Relaxed structures from a DFT study of these cases:
- a 2-atom Mn cluster on TiN(111), with a full layer of NH in the places of the next N
- a single Mn adatom on TiN(111), with a full layer of NH in the places of the next N
- a 3-atom Mn cluster on TiN(111), with a full layer of NH in the places of the next N
- a 4-atom Mn cluster on TiN(111), with a full layer of NH in the places of the next N
- a 5-atom Mn cluster on TiN(111), with a full layer of NH in the places of the next N
- a 6-atom Mn cluster on TiN(111), with a full layer of NH in the places of the next N

They can include metastable forms and reference structures, such as a clean host or a free molecule. Learned potentials proposed many of the starting structures, and made any amorphous part.

A slab (H12Mn2N48O12Ti48), relaxed in RPBE with the first 48 atoms held:
122
Lattice="10.3475 0 0 -5.1737 8.9612 0 0 0 28.9" pbc="T T F"
O 1.725 0 2
O 6.898 0 2
O -0.862 1.494 2
O 4.311 1.494 2
O 1.725 2.987 2
O 6.898 2.987 2
O -0.862 4.481 2
O 4.311 4.481 2
O -3.449 5.974 2
O 1.725 5.974 2
O -0.862 7.468 2
O 4.311 7.468 2
Ti 3.449 0 2.95
Ti 8.623 0 2.95
Ti 0.862 1.494 2.95
Ti 6.036 1.494 2.95
Ti -1.725 2.987 2.95
Ti 3.449 2.987 2.95
Ti 0.862 4.481 2.95
Ti 6.036 4.481 2.95
Ti -1.725 5.974 2.95
Ti 3.449 5.974 2.95
Ti -4.312 7.468 2.95
Ti 0.862 7.468 2.95
N 0 0 4.17
N 5.174 0 4.17
N 2.587 1.494 4.17
N 7.761 1.494 4.17
N 0 2.987 4.17
N 5.174 2.987 4.17
N -2.587 4.481 4.17
N 2.587 4.481 4.17
N 0 5.974 4.17
N 5.174 5.974 4.17
N -2.587 7.468 4.17
N 2.587 7.468 4.17
Ti 1.725 0 5.389
Ti 6.898 0 5.389
Ti -0.862 1.494 5.389
Ti 4.311 1.494 5.389
Ti 1.725 2.987 5.389
Ti 6.898 2.987 5.389
Ti -0.862 4.481 5.389
Ti 4.311 4.481 5.389
Ti -3.449 5.974 5.389
Ti 1.725 5.974 5.389
Ti -0.862 7.468 5.389
Ti 4.311 7.468 5.389
N 3.447 0.006 6.642
N 0.859 1.49 6.644
N 6.036 1.495 6.64
N -1.721 2.983 6.642
N 3.449 2.989 6.647
N 0.861 4.481 6.65
N 6.042 4.481 6.642
N -1.721 5.979 6.642
N 3.449 5.973 6.647
N -4.311 7.466 6.64
N 0.859 7.471 6.644
N 3.447 8.956 6.642
Ti 5.166 0.013 7.893
Ti 2.573 1.503 7.9
Ti 7.76 1.486 7.884
Ti 0.008 2.973 7.902
Ti 5.185 2.992 7.885
Ti -2.57 4.481 7.881
Ti 2.581 4.481 7.913
Ti 0.008 5.989 7.902
Ti 5.185 5.97 7.885
Ti -2.587 7.475 7.884
Ti 2.573 7.458 7.9
Ti 5.166 8.949 7.893
N 1.717 0.004 9.126
N 4.309 1.498 9.119
N 9.483 1.481 9.125
N 1.719 2.981 9.146
N 6.907 2.988 9.121
N -0.849 4.481 9.117
N 4.312 4.481 9.12
N -3.441 5.973 9.121
N 1.719 5.98 9.146
N -0.865 7.48 9.125
N 4.309 7.463 9.119
N 1.717 8.957 9.126
Ti 8.627 0.023 10.344
Ti 3.477 2.944 10.326
Ti 8.595 2.986 10.334
Ti 0.827 4.481 10.319
Ti -1.753 5.975 10.334
Ti 3.477 6.017 10.326
Ti -1.72 8.938 10.344
Ti 0.845 1.468 10.386
Ti 6.038 1.486 10.366
Ti 6.028 4.481 10.376
Ti -4.31 7.475 10.366
Ti 0.845 7.494 10.387
N 5.158 0.017 11.489
N 7.762 1.494 11.479
N 5.176 2.993 11.482
N -2.577 4.481 11.474
N 5.176 5.969 11.482
N -2.585 7.468 11.479
N 5.158 8.945 11.489
N 2.564 1.534 11.607
N 0.018 2.994 11.579
N 0.018 5.968 11.579
N 2.565 7.428 11.607
N 2.666 4.481 11.653
H 3.583 4.48 12.129
H 2.897 0.98 12.406
H -0.625 3.06 12.379
H -0.626 5.903 12.379
H 2.897 7.982 12.406
H 0.019 0.011 12.51
H 7.732 1.522 12.499
H 5.207 2.9 12.499
H 7.682 4.481 12.492
H 5.207 6.061 12.499
H -2.616 7.439 12.499
H 0.019 8.951 12.51
Mn 1.697 3.068 12.784
Mn 1.697 5.893 12.783

A slab (H12Mn2N48O12Ti48), relaxed in PBEsol with the first 48 atoms held:
122
Lattice="10.3475 0 0 -5.1737 8.9612 0 0 0 28.9" pbc="T T F"
O 1.725 0 2
O 6.898 0 2
O -0.862 1.494 2
O 4.311 1.494 2
O 1.725 2.987 2
O 6.898 2.987 2
O -0.862 4.481 2
O 4.311 4.481 2
O -3.449 5.974 2
O 1.725 5.974 2
O -0.862 7.468 2
O 4.311 7.468 2
Ti 3.449 0 2.95
Ti 8.623 0 2.95
Ti 0.862 1.494 2.95
Ti 6.036 1.494 2.95
Ti -1.725 2.987 2.95
Ti 3.449 2.987 2.95
Ti 0.862 4.481 2.95
Ti 6.036 4.481 2.95
Ti -1.725 5.974 2.95
Ti 3.449 5.974 2.95
Ti -4.312 7.468 2.95
Ti 0.862 7.468 2.95
N 0 0 4.17
N 5.174 0 4.17
N 2.587 1.494 4.17
N 7.761 1.494 4.17
N 0 2.987 4.17
N 5.174 2.987 4.17
N -2.587 4.481 4.17
N 2.587 4.481 4.17
N 0 5.974 4.17
N 5.174 5.974 4.17
N -2.587 7.468 4.17
N 2.587 7.468 4.17
Ti 1.725 0 5.389
Ti 6.898 0 5.389
Ti -0.862 1.494 5.389
Ti 4.311 1.494 5.389
Ti 1.725 2.987 5.389
Ti 6.898 2.987 5.389
Ti -0.862 4.481 5.389
Ti 4.311 4.481 5.389
Ti -3.449 5.974 5.389
Ti 1.725 5.974 5.389
Ti -0.862 7.468 5.389
Ti 4.311 7.468 5.389
N 3.448 0.013 6.6
N 0.863 1.489 6.598
N 6.035 1.496 6.595
N 3.45 2.993 6.603
N 8.623 2.981 6.591
N 0.864 4.481 6.603
N 6.037 4.481 6.594
N -1.725 5.98 6.591
N 3.45 5.968 6.603
N 0.862 7.472 6.598
N 6.035 7.465 6.595
N 3.448 8.949 6.6
Ti 5.175 0.006 7.811
Ti 2.575 1.516 7.835
Ti 7.761 1.482 7.804
Ti -0.003 2.968 7.802
Ti 5.178 2.992 7.817
Ti -2.578 4.481 7.793
Ti 2.583 4.481 7.844
Ti -0.003 5.993 7.801
Ti 5.178 5.969 7.818
Ti 2.576 7.445 7.836
Ti -2.586 7.479 7.804
Ti 5.176 8.956 7.811
N 1.719 0.011 9.016
N 4.308 1.519 9.028
N 9.482 1.467 9.016
N 1.717 2.988 9.018
N 6.916 2.983 9.009
N -0.873 4.481 8.992
N 4.325 4.481 9.036
N -3.432 5.979 9.009
N 1.717 5.973 9.018
N 4.308 7.443 9.029
N -0.866 7.495 9.016
N 1.719 8.95 9.016
Ti 0.778 4.481 10.124
Ti 3.45 0.02 10.21
Ti 0.839 1.469 10.239
Ti 6.053 1.48 10.225
Ti 8.61 2.968 10.199
Ti 6.078 4.48 10.223
Ti -1.738 5.993 10.198
Ti -4.295 7.481 10.225
Ti 0.839 7.492 10.238
Ti 3.451 8.942 10.209
Ti 3.515 3.018 10.265
Ti 3.514 5.943 10.267
N 5.168 0.015 11.322
N 7.774 1.473 11.311
N 5.253 2.967 11.31
N -2.56 4.481 11.306
N 5.253 5.994 11.31
N -2.574 7.488 11.311
N 5.168 8.946 11.322
N 2.566 1.546 11.44
N -0.02 2.976 11.413
N -0.02 5.985 11.413
N 2.565 7.415 11.439
N 3.117 4.481 11.907
Mn 1.739 3.205 12.139
Mn 1.738 5.756 12.144
H -0.646 3.016 12.236
H -0.65 5.952 12.233
H 0.013 0.018 12.345
H 2.839 1.018 12.284
H 7.739 1.508 12.334
H 5.276 2.909 12.332
H 7.718 4.481 12.328
H 5.277 6.05 12.332
H -2.61 7.454 12.334
H 2.834 7.945 12.284
H 0.012 8.945 12.345
H 3.969 4.48 12.491

A slab (H12Mn2N48O12Ti48, net moment 0.1 μB), relaxed in RPBE with the first 48 atoms held:
122
Lattice="10.3475 0 0 -5.1737 8.9612 0 0 0 28.9" pbc="T T F"
O 1.725 0 2
O 6.898 0 2
O -0.862 1.494 2
O 4.311 1.494 2
O 1.725 2.987 2
O 6.898 2.987 2
O -0.862 4.481 2
O 4.311 4.481 2
O -3.449 5.974 2
O 1.725 5.974 2
O -0.862 7.468 2
O 4.311 7.468 2
Ti 3.449 0 2.95
Ti 8.623 0 2.95
Ti 0.862 1.494 2.95
Ti 6.036 1.494 2.95
Ti -1.725 2.987 2.95
Ti 3.449 2.987 2.95
Ti 0.862 4.481 2.95
Ti 6.036 4.481 2.95
Ti -1.725 5.974 2.95
Ti 3.449 5.974 2.95
Ti -4.312 7.468 2.95
Ti 0.862 7.468 2.95
N 0 0 4.17
N 5.174 0 4.17
N 2.587 1.494 4.17
N 7.761 1.494 4.17
N 0 2.987 4.17
N 5.174 2.987 4.17
N -2.587 4.481 4.17
N 2.587 4.481 4.17
N 0 5.974 4.17
N 5.174 5.974 4.17
N -2.587 7.468 4.17
N 2.587 7.468 4.17
Ti 1.725 0 5.389
Ti 6.898 0 5.389
Ti -0.862 1.494 5.389
Ti 4.311 1.494 5.389
Ti 1.725 2.987 5.389
Ti 6.898 2.987 5.389
Ti -0.862 4.481 5.389
Ti 4.311 4.481 5.389
Ti -3.449 5.974 5.389
Ti 1.725 5.974 5.389
Ti -0.862 7.468 5.389
Ti 4.311 7.468 5.389
N 8.623 0.004 6.639
N 0.859 1.496 6.639
N 6.032 1.492 6.639
N -1.727 2.992 6.642
N 3.449 2.983 6.639
N 0.866 4.483 6.639
N 6.036 4.48 6.645
N -1.724 5.974 6.645
N 3.455 5.974 6.642
N -4.312 7.468 6.645
N 0.866 7.466 6.639
N -1.727 8.956 6.642
Ti -0.005 0.009 7.89
Ti 2.579 1.489 7.881
Ti 7.752 1.498 7.881
Ti 0 2.997 7.881
Ti 5.169 2.978 7.89
Ti -2.593 4.491 7.901
Ti 2.595 4.476 7.881
Ti 0.01 5.974 7.89
Ti 5.186 5.974 7.901
Ti -2.593 7.457 7.901
Ti 2.595 7.473 7.881
Ti 0 8.952 7.881
N 1.717 -0.001 9.121
N 6.898 0 9.122
N -0.868 1.503 9.121
N 4.306 1.484 9.122
N 1.724 2.987 9.122
N 6.891 2.988 9.121
N -0.859 4.487 9.121
N 4.316 4.475 9.121
N 1.735 5.974 9.122
N -0.859 7.461 9.121
N 4.316 7.474 9.121
N -3.449 5.974 9.153
Ti 3.458 0.016 10.329
Ti -1.715 2.971 10.329
Ti 3.431 5.974 10.33
Ti 0.866 1.494 10.374
Ti 6.04 1.493 10.374
Ti 3.447 2.99 10.374
Ti 6.018 4.45 10.364
Ti 0.861 4.477 10.374
Ti -1.689 5.974 10.364
Ti -4.329 7.499 10.364
Ti 0.861 7.471 10.374
Ti 3.447 8.959 10.373
N -0.008 0.014 11.48
N 2.586 1.487 11.472
N 7.76 1.5 11.472
N -0.006 2.991 11.472
N 5.166 2.973 11.48
N 2.593 4.484 11.472
N 0.016 5.974 11.48
N 2.593 7.465 11.472
N -0.006 8.958 11.472
N -2.593 4.492 11.581
N 5.187 5.974 11.583
N -2.594 7.456 11.583
H -2.274 3.938 12.385
H 4.548 5.975 12.387
H -2.274 8.01 12.386
H 0 0 12.501
H 5.192 0.03 12.492
H 2.603 1.525 12.492
H 7.777 1.463 12.492
H 0.019 2.958 12.492
H 5.176 2.991 12.501
H 2.552 4.48 12.492
H -0.004 5.975 12.501
H 2.552 7.47 12.492
Mn -3.448 5.973 12.684
Mn -3.44 5.963 15.169

A slab (H12Mn2N48O12Ti48, net moment 1.4 μB), relaxed in PBEsol with the first 48 atoms held:
122
Lattice="10.3475 0 0 -5.1737 8.9612 0 0 0 28.9" pbc="T T F"
O 1.725 0 2
O 6.898 0 2
O -0.862 1.494 2
O 4.311 1.494 2
O 1.725 2.987 2
O 6.898 2.987 2
O -0.862 4.481 2
O 4.311 4.481 2
O -3.449 5.974 2
O 1.725 5.974 2
O -0.862 7.468 2
O 4.311 7.468 2
Ti 3.449 0 2.95
Ti 8.623 0 2.95
Ti 0.862 1.494 2.95
Ti 6.036 1.494 2.95
Ti -1.725 2.987 2.95
Ti 3.449 2.987 2.95
Ti 0.862 4.481 2.95
Ti 6.036 4.481 2.95
Ti -1.725 5.974 2.95
Ti 3.449 5.974 2.95
Ti -4.312 7.468 2.95
Ti 0.862 7.468 2.95
N 0 0 4.17
N 5.174 0 4.17
N 2.587 1.494 4.17
N 7.761 1.494 4.17
N 0 2.987 4.17
N 5.174 2.987 4.17
N -2.587 4.481 4.17
N 2.587 4.481 4.17
N 0 5.974 4.17
N 5.174 5.974 4.17
N -2.587 7.468 4.17
N 2.587 7.468 4.17
Ti 1.725 0 5.389
Ti 6.898 0 5.389
Ti -0.862 1.494 5.389
Ti 4.311 1.494 5.389
Ti 1.725 2.987 5.389
Ti 6.898 2.987 5.389
Ti -0.862 4.481 5.389
Ti 4.311 4.481 5.389
Ti -3.449 5.974 5.389
Ti 1.725 5.974 5.389
Ti -0.862 7.468 5.389
Ti 4.311 7.468 5.389
N 8.624 0.001 6.594
N 0.861 1.493 6.593
N 6.034 1.494 6.594
N -1.727 2.991 6.596
N 3.45 2.986 6.594
N 0.863 4.483 6.594
N 6.036 4.482 6.597
N -1.726 5.975 6.598
N 3.453 5.974 6.597
N -4.311 7.467 6.597
N 0.863 7.466 6.594
N -1.727 8.958 6.596
Ti -0.002 0.004 7.807
Ti 2.583 1.497 7.801
Ti 7.756 1.49 7.8
Ti 0.006 2.989 7.799
Ti 5.171 2.984 7.807
Ti -2.591 4.488 7.818
Ti 2.586 4.475 7.802
Ti 0.005 5.975 7.808
Ti 5.183 5.974 7.82
Ti -2.591 7.461 7.819
Ti 2.586 7.473 7.802
Ti 0.005 8.96 7.801
N 1.716 0.003 9.01
N 6.898 0 9.017
N -0.87 1.507 9.016
N 4.304 1.481 9.018
N 1.725 2.988 9.017
N 6.89 2.984 9.009
N -0.855 4.487 9.009
N 4.313 4.472 9.01
N -3.45 5.975 9.023
N 1.739 5.974 9.019
N -0.856 7.463 9.01
N 4.314 7.476 9.01
Ti 3.45 0.002 10.207
Ti 0.866 1.497 10.23
Ti 6.039 1.491 10.233
Ti -1.722 2.983 10.202
Ti 3.448 2.989 10.235
Ti 0.862 4.479 10.235
Ti 6.022 4.454 10.233
Ti -1.699 5.974 10.232
Ti 3.445 5.974 10.205
Ti -4.326 7.495 10.235
Ti 0.862 7.469 10.236
Ti 3.447 8.96 10.231
N -0.007 0.013 11.311
N 2.585 1.487 11.307
N 7.761 1.499 11.306
N -0.005 2.99 11.307
N 5.168 2.976 11.315
N 2.594 4.483 11.308
N 0.011 5.974 11.315
N 2.594 7.467 11.307
N -0.005 8.957 11.308
N -2.582 4.472 11.405
N 5.172 5.975 11.412
N -2.585 7.473 11.414
H -2.265 3.923 12.222
H 4.548 5.973 12.236
H -2.27 8.021 12.232
H 5.202 0.036 12.331
H 2.599 1.534 12.33
H 7.777 1.456 12.329
H 0.025 2.954 12.33
H 5.2 3.028 12.337
H 2.543 4.477 12.33
Mn -3.441 5.968 12.254
H -0.071 5.973 12.337
H 2.547 7.475 12.33
H -5.168 8.952 12.335
Mn 6.953 5.87 14.393

A slab (H12Mn3N48O12Ti48, net moment 4.9 μB), relaxed in r2SCAN+rVV10 with the first 48 atoms held:
123
Lattice="10.3475 0 0 -5.1737 8.9612 0 0 0 28.9" pbc="T T F"
O 1.725 0 2
O 6.898 0 2
O -0.862 1.494 2
O 4.311 1.494 2
O 1.725 2.987 2
O 6.898 2.987 2
O -0.862 4.481 2
O 4.311 4.481 2
O -3.449 5.974 2
O 1.725 5.974 2
O -0.862 7.468 2
O 4.311 7.468 2
Ti 3.449 0 2.95
Ti 8.623 0 2.95
Ti 0.862 1.494 2.95
Ti 6.036 1.494 2.95
Ti -1.725 2.987 2.95
Ti 3.449 2.987 2.95
Ti 0.862 4.481 2.95
Ti 6.036 4.481 2.95
Ti -1.725 5.974 2.95
Ti 3.449 5.974 2.95
Ti -4.312 7.468 2.95
Ti 0.862 7.468 2.95
N 0 0 4.17
N 5.174 0 4.17
N 2.587 1.494 4.17
N 7.761 1.494 4.17
N 0 2.987 4.17
N 5.174 2.987 4.17
N -2.587 4.481 4.17
N 2.587 4.481 4.17
N 0 5.974 4.17
N 5.174 5.974 4.17
N -2.587 7.468 4.17
N 2.587 7.468 4.17
Ti 1.725 0 5.389
Ti 6.898 0 5.389
Ti -0.862 1.494 5.389
Ti 4.311 1.494 5.389
Ti 1.725 2.987 5.389
Ti 6.898 2.987 5.389
Ti -0.862 4.481 5.389
Ti 4.311 4.481 5.389
Ti -3.449 5.974 5.389
Ti 1.725 5.974 5.389
Ti -0.862 7.468 5.389
Ti 4.311 7.468 5.389
N 8.624 0.005 6.615
N 0.858 1.495 6.615
N 6.036 1.494 6.607
N -1.728 2.994 6.612
N 3.444 2.979 6.612
N 0.862 4.48 6.607
N 6.032 4.479 6.614
N -1.721 5.978 6.614
N 3.45 5.97 6.614
N -4.311 7.468 6.622
N 0.871 7.468 6.611
N -1.722 8.958 6.614
Ti 2.576 1.476 7.842
Ti 7.754 1.512 7.838
Ti -0.013 3.002 7.839
Ti 5.161 2.972 7.837
Ti -2.597 4.499 7.842
Ti 2.58 4.464 7.837
Ti 0.02 5.978 7.837
Ti 2.607 7.468 7.843
Ti 0.018 8.959 7.836
Ti -0.004 0.007 7.862
Ti 5.171 5.969 7.862
Ti -2.58 7.468 7.862
N 6.901 0 9.049
N 4.311 1.493 9.048
N 1.724 2.985 9.049
N 6.898 2.991 9.05
N -0.865 4.483 9.05
N 1.725 5.974 9.048
N -0.867 1.502 9.054
N 4.307 4.473 9.053
N -3.451 5.978 9.068
N -0.854 7.468 9.053
N 4.316 7.468 9.069
N -3.451 8.958 9.069
Ti 3.482 0.045 10.235
Ti 8.577 0.005 10.244
Ti 0.883 1.536 10.244
Ti 6.06 4.433 10.238
Ti -1.696 5.93 10.238
Ti 3.395 5.969 10.235
Ti -4.312 7.469 10.197
Ti 6.037 1.494 10.267
Ti -1.709 2.961 10.264
Ti 3.466 3.014 10.261
Ti 0.863 4.481 10.268
Ti 0.832 7.468 10.261
N 7.765 1.501 11.378
N -0.008 2.988 11.378
N 5.166 2.988 11.377
N 2.591 4.472 11.375
N 0.004 5.981 11.376
N 0.006 8.954 11.375
N -0.017 0.029 11.502
N 2.561 1.442 11.501
N -2.621 4.539 11.5
N 5.151 5.939 11.507
N -2.544 7.47 11.507
N 2.645 7.465 11.501
H -0.456 0.789 12.035
H 4.73 5.143 12.004
H -1.644 7.439 12.004
H 2.903 2.041 12.256
H 8.064 3.952 12.267
H 1.955 7.469 12.256
H 5.181 0.098 12.387
H 7.669 1.457 12.389
H 5.259 2.93 12.388
H 0.077 3.048 12.389
H 2.5 4.523 12.387
H 0.007 5.873 12.388
Mn -3.49 6.046 12.72
Mn 4.367 7.432 12.705
Mn -3.446 8.895 12.705

A slab (H12Mn3N48O12Ti48, net moment 5.3 μB), relaxed in r2SCAN+rVV10 with the first 48 atoms held:
123
Lattice="10.3475 0 0 -5.1737 8.9612 0 0 0 28.9" pbc="T T F"
O 1.725 0 2
O 6.898 0 2
O -0.862 1.494 2
O 4.311 1.494 2
O 1.725 2.987 2
O 6.898 2.987 2
O -0.862 4.481 2
O 4.311 4.481 2
O -3.449 5.974 2
O 1.725 5.974 2
O -0.862 7.468 2
O 4.311 7.468 2
Ti 3.449 0 2.95
Ti 8.623 0 2.95
Ti 0.862 1.494 2.95
Ti 6.036 1.494 2.95
Ti -1.725 2.987 2.95
Ti 3.449 2.987 2.95
Ti 0.862 4.481 2.95
Ti 6.036 4.481 2.95
Ti -1.725 5.974 2.95
Ti 3.449 5.974 2.95
Ti -4.312 7.468 2.95
Ti 0.862 7.468 2.95
N 0 0 4.17
N 5.174 0 4.17
N 2.587 1.494 4.17
N 7.761 1.494 4.17
N 0 2.987 4.17
N 5.174 2.987 4.17
N -2.587 4.481 4.17
N 2.587 4.481 4.17
N 0 5.974 4.17
N 5.174 5.974 4.17
N -2.587 7.468 4.17
N 2.587 7.468 4.17
Ti 1.725 0 5.389
Ti 6.898 0 5.389
Ti -0.862 1.494 5.389
Ti 4.311 1.494 5.389
Ti 1.725 2.987 5.389
Ti 6.898 2.987 5.389
Ti -0.862 4.481 5.389
Ti 4.311 4.481 5.389
Ti -3.449 5.974 5.389
Ti 1.725 5.974 5.389
Ti -0.862 7.468 5.389
Ti 4.311 7.468 5.389
N 8.623 0.006 6.609
N 0.87 1.495 6.608
N 6.037 1.492 6.617
N -1.72 2.986 6.611
N 3.452 2.988 6.615
N 0.866 4.483 6.607
N 6.034 4.479 6.615
N -1.729 5.969 6.608
N 3.446 5.98 6.609
N 0.858 7.47 6.609
N 6.032 7.466 6.607
N -1.726 8.957 6.611
Ti 0.006 0.004 7.827
Ti 5.16 0 7.849
Ti 2.602 1.489 7.841
Ti 7.768 1.506 7.849
Ti 0.018 2.989 7.832
Ti 2.587 4.494 7.834
Ti 7.757 4.465 7.841
Ti -0.007 5.971 7.827
Ti 5.163 5.981 7.835
Ti -2.597 7.454 7.832
Ti 2.579 7.482 7.827
Ti 5.179 2.979 7.862
N -0.851 1.498 9.047
N 1.73 2.989 9.044
N -0.857 4.473 9.047
N 4.31 4.484 9.049
N 1.723 5.982 9.05
N 6.895 5.97 9.044
N -0.871 7.46 9.047
N 4.306 7.473 9.05
N -3.445 8.953 9.047
N 6.889 0.016 9.051
N 4.31 1.486 9.073
N 6.906 2.985 9.073
Ti 0.84 1.487 10.241
Ti 6.05 1.471 10.249
Ti 3.415 2.993 10.232
Ti 6.048 4.514 10.232
Ti -1.707 5.991 10.241
Ti 0.874 7.446 10.239
Ti 3.463 8.941 10.239
Ti -1.683 2.987 10.27
Ti 0.863 4.479 10.278
Ti 3.453 5.97 10.291
Ti -4.309 7.467 10.277
Ti -1.744 8.926 10.271
N -0.001 0.003 11.356
N 5.159 0.017 11.45
N 7.754 1.515 11.45
N 0.025 2.981 11.367
N 2.595 4.481 11.366
N -0.002 5.977 11.356
N 5.17 5.967 11.367
N -2.593 7.443 11.367
N 2.579 7.482 11.359
N 2.615 1.49 11.457
N 5.155 3.02 11.519
N 7.75 4.454 11.457
H 4.73 3.757 12.092
H 8.022 0.933 12.248
H 1.952 1.527 12.234
H -2.299 5.047 12.235
H 0.354 8.454 12.248
H -0.026 2.997 12.382
H 2.512 4.458 12.379
H 0.03 5.963 12.371
H 5.231 6.028 12.379
H 2.621 7.408 12.372
H -2.584 7.495 12.382
H 5.168 8.929 12.371
Mn 4.278 1.428 12.665
Mn 6.972 2.983 12.665
Mn 5.666 2.135 14.736

A slab (H12Mn3N48O12Ti48, net moment 4.5 μB), relaxed in r2SCAN+rVV10 with the first 48 atoms held:
123
Lattice="10.3475 0 0 -5.1737 8.9612 0 0 0 28.9" pbc="T T F"
O 1.725 0 2
O 6.898 0 2
O -0.862 1.494 2
O 4.311 1.494 2
O 1.725 2.987 2
O 6.898 2.987 2
O -0.862 4.481 2
O 4.311 4.481 2
O -3.449 5.974 2
O 1.725 5.974 2
O -0.862 7.468 2
O 4.311 7.468 2
Ti 3.449 0 2.95
Ti 8.623 0 2.95
Ti 0.862 1.494 2.95
Ti 6.036 1.494 2.95
Ti -1.725 2.987 2.95
Ti 3.449 2.987 2.95
Ti 0.862 4.481 2.95
Ti 6.036 4.481 2.95
Ti -1.725 5.974 2.95
Ti 3.449 5.974 2.95
Ti -4.312 7.468 2.95
Ti 0.862 7.468 2.95
N 0 0 4.17
N 5.174 0 4.17
N 2.587 1.494 4.17
N 7.761 1.494 4.17
N 0 2.987 4.17
N 5.174 2.987 4.17
N -2.587 4.481 4.17
N 2.587 4.481 4.17
N 0 5.974 4.17
N 5.174 5.974 4.17
N -2.587 7.468 4.17
N 2.587 7.468 4.17
Ti 1.725 0 5.389
Ti 6.898 0 5.389
Ti -0.862 1.494 5.389
Ti 4.311 1.494 5.389
Ti 1.725 2.987 5.389
Ti 6.898 2.987 5.389
Ti -0.862 4.481 5.389
Ti 4.311 4.481 5.389
Ti -3.449 5.974 5.389
Ti 1.725 5.974 5.389
Ti -0.862 7.468 5.389
Ti 4.311 7.468 5.389
N 8.621 0.007 6.612
N 0.867 1.49 6.61
N 6.036 1.494 6.62
N -1.715 2.986 6.614
N 3.449 2.986 6.617
N 0.868 4.483 6.61
N 6.037 4.48 6.617
N -1.724 5.969 6.61
N 3.443 5.985 6.614
N 0.858 7.473 6.612
N 6.031 7.465 6.61
N -1.728 8.952 6.614
Ti 2.597 1.474 7.843
Ti 0.027 2.988 7.839
Ti -2.575 4.462 7.843
Ti 2.598 4.5 7.842
Ti 0.003 5.976 7.832
Ti 5.151 5.974 7.842
Ti -2.601 7.445 7.839
Ti 2.574 7.489 7.842
Ti 5.171 8.959 7.832
Ti 5.154 0.005 7.852
Ti 7.766 1.513 7.852
Ti 5.174 2.987 7.868
N 1.731 2.987 9.041
N 6.895 5.968 9.041
N 6.894 0.008 9.05
N -0.856 1.499 9.054
N 4.309 1.489 9.073
N 6.904 2.987 9.073
N -0.851 4.474 9.052
N 4.307 4.488 9.067
N 1.727 5.986 9.058
N -0.869 7.465 9.054
N 4.301 7.471 9.058
N -3.449 8.948 9.052
Ti 6.065 1.443 10.216
Ti 0.841 1.486 10.243
Ti 3.381 2.988 10.184
Ti 6.07 4.54 10.184
Ti -1.706 5.989 10.243
Ti -1.689 2.988 10.291
Ti 0.843 4.484 10.254
Ti 3.435 6 10.299
Ti -4.305 7.487 10.254
Ti 0.866 7.451 10.258
Ti -1.742 8.93 10.291
Ti 3.462 8.95 10.258
N 0.031 2.986 11.374
N 0.002 5.972 11.372
N -2.601 7.441 11.374
N 2.574 7.49 11.38
N -5.173 8.959 11.372
N 5.154 0.029 11.47
N 2.611 1.492 11.452
N 7.746 1.525 11.47
N 2.64 4.469 11.47
N 7.75 4.459 11.453
N 5.157 5.922 11.47
H 8.005 0.962 12.283
H 1.979 1.562 12.253
H 2.021 4.416 12.281
H -2.344 5.043 12.253
H 5.514 6.432 12.281
H 0.339 8.483 12.283
H 0.006 0.002 12.388
H -0.049 2.981 12.387
H -0.003 5.97 12.388
H 2.616 7.419 12.393
H -2.556 7.507 12.387
Mn 4.329 1.61 12.514
Mn 6.79 3.03 12.515
Mn 4.429 4.277 12.469
N 5.209 2.926 13.68
H 5.208 2.929 14.694
